Relaxed structures: Fm-3m SrF2(110) on P42/mnm SnO2(110)

3 cells of SrF2(110) on 3 of SnO2(110), with [1-1-2] along [1-10]; the film is strained by −3.9% and −5.0% in the plane and +4.0% along its normal. The learned potential PET-MAD placed the film on the substrate, for up to three pairs of terminations. DFT then relaxed up to 6 Å on each side of the interface, with the rest of the substrate held and the rest of the film rigid, and the same atoms of each slab alone.

The interface (54 F, 72 O, 36 Sn and 27 Sr atoms), relaxed in r2SCAN+rVV10:
189
Lattice="0 6.7203 0 -9.6145 0 0 0 0 51.84" pbc="T T F"
O -6.411 0 6.612
O -3.206 0 6.612
O -0.001 0 6.612
O -8.012 2.111 7.785
O -4.807 2.111 7.785
O -1.602 2.111 7.785
O -8.013 4.6 7.783
O -4.808 4.6 7.783
O -1.603 4.6 7.783
Sn -8.012 6.716 7.777
Sn -4.808 6.716 7.777
Sn -1.603 6.716 7.777
Sn -6.411 3.356 8.048
Sn -3.206 3.356 8.048
Sn -0.001 3.356 8.048
O -9.613 6.716 9.225
O -6.408 6.716 9.225
O -3.203 6.716 9.225
O -6.41 3.359 10.041
O -3.205 3.359 10.041
O -0.001 3.359 10.041
O -8.012 1.313 11.318
O -4.807 1.313 11.318
O -1.602 1.313 11.318
O -8.012 5.403 11.319
O -4.807 5.403 11.319
O -1.603 5.403 11.319
Sn -6.41 6.718 11.271
Sn -3.205 6.718 11.271
Sn 0 6.718 11.271
Sn -8.012 3.358 11.361
Sn -4.808 3.358 11.361
Sn -1.603 3.358 11.361
O -6.41 3.36 12.617
O -3.205 3.36 12.617
O 0 3.36 12.617
O -6.41 0 13.365
O -3.205 0 13.365
O 0 0 13.365
Sn -8.012 0 14.671
Sn -4.807 0 14.671
Sn -1.602 0 14.671
O -8.012 2.054 14.671
O -4.807 2.054 14.671
O -1.602 2.054 14.671
Sn -6.41 3.36 14.671
Sn -3.205 3.36 14.671
Sn 0 3.36 14.671
O -8.012 4.666 14.671
O -4.807 4.666 14.671
O -1.602 4.666 14.671
O -6.41 0 15.978
O -3.205 0 15.978
O 0 0 15.978
O -6.41 3.36 16.726
O -3.205 3.36 16.726
O 0 3.36 16.726
Sn -6.41 0 18.032
Sn -3.205 0 18.032
Sn 0 0 18.032
O -8.012 1.306 18.032
O -4.807 1.306 18.032
O -1.602 1.306 18.032
Sn -8.012 3.36 18.032
Sn -4.807 3.36 18.032
Sn -1.602 3.36 18.032
O -8.012 5.414 18.032
O -4.807 5.414 18.032
O -1.602 5.414 18.032
O -6.41 3.36 19.338
O -3.205 3.36 19.338
O 0 3.36 19.338
O -6.41 0 20.086
O -3.205 0 20.086
O 0 0 20.086
Sn -1.586 6.718 21.347
Sn -8.013 0.001 21.397
Sn -4.823 0 21.355
O -8.013 2.046 21.384
O -1.593 2.049 21.383
O -4.816 2.051 21.393
Sn -9.61 3.359 21.428
Sn -6.417 3.364 21.414
Sn -3.202 3.357 21.385
O -8.018 4.674 21.377
O -4.809 4.669 21.389
O -1.596 4.669 21.384
O -3.195 0.012 22.615
O -0.006 0.007 22.716
O -6.413 6.698 22.711
O -3.187 3.352 23.412
O -9.593 3.363 23.484
O -6.448 3.375 23.46
Sn -3.207 0.016 24.582
O -4.78 1.272 24.729
Sn -4.806 3.346 24.737
Sn -0.011 0.004 24.765
Sn -1.608 3.397 24.799
O -4.749 5.441 24.788
O -1.64 5.462 24.773
Sn -6.391 6.705 24.764
O -8.006 1.266 24.862
O -1.648 1.284 24.895
Sn -8.003 3.341 24.951
O -8.023 5.438 24.954
O -3.228 3.348 26.021
O -0.063 3.317 26.113
O -6.313 3.379 26.09
F -6.161 6.711 26.77
F -0.226 6.707 26.817
Sr -1.264 2.033 28.042
Sr -4.511 3.713 28.141
F -3.666 1.476 28.291
Sr -7.924 6.242 28.261
F -8.548 1.775 28.446
F -2.116 4.207 28.414
F -6.573 4.495 28.901
F -6.883 0.516 30.284
F -1.969 0.609 30.253
Sr -7.705 2.896 30.349
F -3.876 4.992 30.326
F -8.732 5.221 30.313
Sr -4.455 0.563 30.385
F -5.259 2.761 30.403
F -0.557 2.827 30.392
Sr -1.466 5.026 30.515
Sr -7.738 6.205 32.441
F -3.713 1.624 32.469
Sr -1.299 1.697 32.464
F -8.492 1.757 32.458
F -6.989 3.929 32.481
Sr -4.58 3.914 32.482
F -2.169 3.96 32.54
F -0.558 6.137 32.536
F -5.313 6.221 32.493
F -6.961 0.534 34.601
Sr -4.539 0.577 34.601
F -2.118 0.621 34.6
Sr -7.744 2.817 34.601
F -0.551 2.775 34.601
F -5.323 2.861 34.6
F -3.756 5.015 34.601
F -8.528 5.101 34.6
Sr -1.334 5.057 34.601
F -8.528 1.741 36.722
F -3.756 1.655 36.723
Sr -1.334 1.697 36.723
F -6.961 3.895 36.723
Sr -4.539 3.937 36.723
F -2.118 3.981 36.722
F -0.551 6.135 36.723
Sr -7.744 6.177 36.723
F -5.323 6.221 36.722
F -6.961 0.534 38.845
Sr -4.539 0.577 38.845
F -2.118 0.621 38.845
Sr -7.744 2.817 38.845
F -0.551 2.775 38.845
F -5.323 2.861 38.845
F -3.756 5.015 38.845
F -8.528 5.101 38.845
Sr -1.334 5.057 38.845
F -3.758 1.65 40.976
F -8.523 1.746 40.974
Sr -1.334 1.697 40.95
F -6.963 3.89 40.976
Sr -4.539 3.937 40.95
F -2.113 3.986 40.974
F -0.554 6.13 40.976
Sr -7.744 6.177 40.95
F -5.318 6.226 40.974
F -6.962 0.532 43.068
Sr -4.539 0.576 43.14
F -2.114 0.623 43.07
Sr -7.743 2.816 43.14
F -0.553 2.772 43.068
F -5.318 2.863 43.07
F -3.758 5.012 43.068
F -8.523 5.103 43.07
Sr -1.334 5.056 43.14
Sr -1.333 1.696 45.083
Sr -4.537 3.936 45.083
Sr -7.742 6.176 45.083
F -8.558 1.698 45.206
F -3.72 1.697 45.214
F -6.925 3.937 45.214
F -2.149 3.938 45.206
F -5.353 6.179 45.206
F -0.515 6.177 45.214

The strained slab of Fm-3m SrF2(110) alone (54 F and 27 Sr atoms), relaxed in r2SCAN+rVV10:
81
Lattice="0 6.7203 0 -9.6145 0 0 0 0 30.24" pbc="T T F"
F -8.556 1.698 6.637
F -3.718 1.697 6.63
F -6.923 3.936 6.627
F -2.147 3.94 6.632
F -5.349 6.182 6.634
F -0.512 6.181 6.631
Sr -1.33 1.7 6.762
Sr -4.535 3.939 6.76
Sr -7.739 6.177 6.762
Sr -4.536 0.579 8.701
Sr -7.74 2.818 8.702
Sr -1.331 5.059 8.702
F -6.958 0.535 8.776
F -2.111 0.625 8.775
F -0.548 2.776 8.776
F -5.316 2.865 8.774
F -3.754 5.016 8.775
F -8.521 5.103 8.774
F -8.521 1.748 10.87
F -3.756 1.652 10.869
Sr -1.331 1.699 10.894
F -6.961 3.892 10.869
Sr -4.537 3.939 10.894
F -2.111 3.987 10.871
F -0.552 6.132 10.869
Sr -7.741 6.179 10.894
F -5.316 6.227 10.871
F -6.958 0.536 13
Sr -4.537 0.579 12.999
F -2.115 0.623 12.999
Sr -7.741 2.819 12.999
F -0.548 2.776 13
F -5.32 2.863 12.999
F -3.753 5.016 13
F -8.525 5.103 12.999
Sr -1.332 5.059 12.999
F -8.525 1.743 15.121
F -3.753 1.656 15.122
Sr -1.332 1.699 15.121
F -6.958 3.896 15.122
Sr -4.537 3.939 15.121
F -2.115 3.983 15.121
F -0.548 6.136 15.122
Sr -7.741 6.179 15.121
F -5.32 6.223 15.121
F -6.958 0.536 17.244
Sr -4.537 0.579 17.243
F -2.115 0.623 17.243
Sr -7.741 2.819 17.243
F -0.548 2.776 17.244
F -5.32 2.863 17.243
F -3.753 5.016 17.244
F -8.525 5.103 17.243
Sr -1.332 5.059 17.243
Sr -1.331 1.699 19.349
Sr -4.536 3.939 19.349
Sr -7.741 6.179 19.349
F -8.52 1.748 19.373
F -3.756 1.652 19.375
F -6.961 3.892 19.375
F -2.111 3.988 19.373
F -0.551 6.132 19.375
F -5.315 6.228 19.373
F -6.96 0.534 21.466
Sr -4.536 0.578 21.539
F -2.111 0.625 21.469
Sr -7.741 2.818 21.539
F -0.55 2.774 21.466
F -5.316 2.865 21.469
F -3.755 5.014 21.466
F -8.521 5.105 21.469
Sr -1.331 5.058 21.539
Sr -1.33 1.698 23.482
Sr -4.535 3.938 23.482
Sr -7.74 6.178 23.482
F -8.556 1.7 23.605
F -3.717 1.699 23.613
F -6.922 3.939 23.613
F -2.146 3.94 23.605
F -5.351 6.18 23.605
F -0.512 6.179 23.613
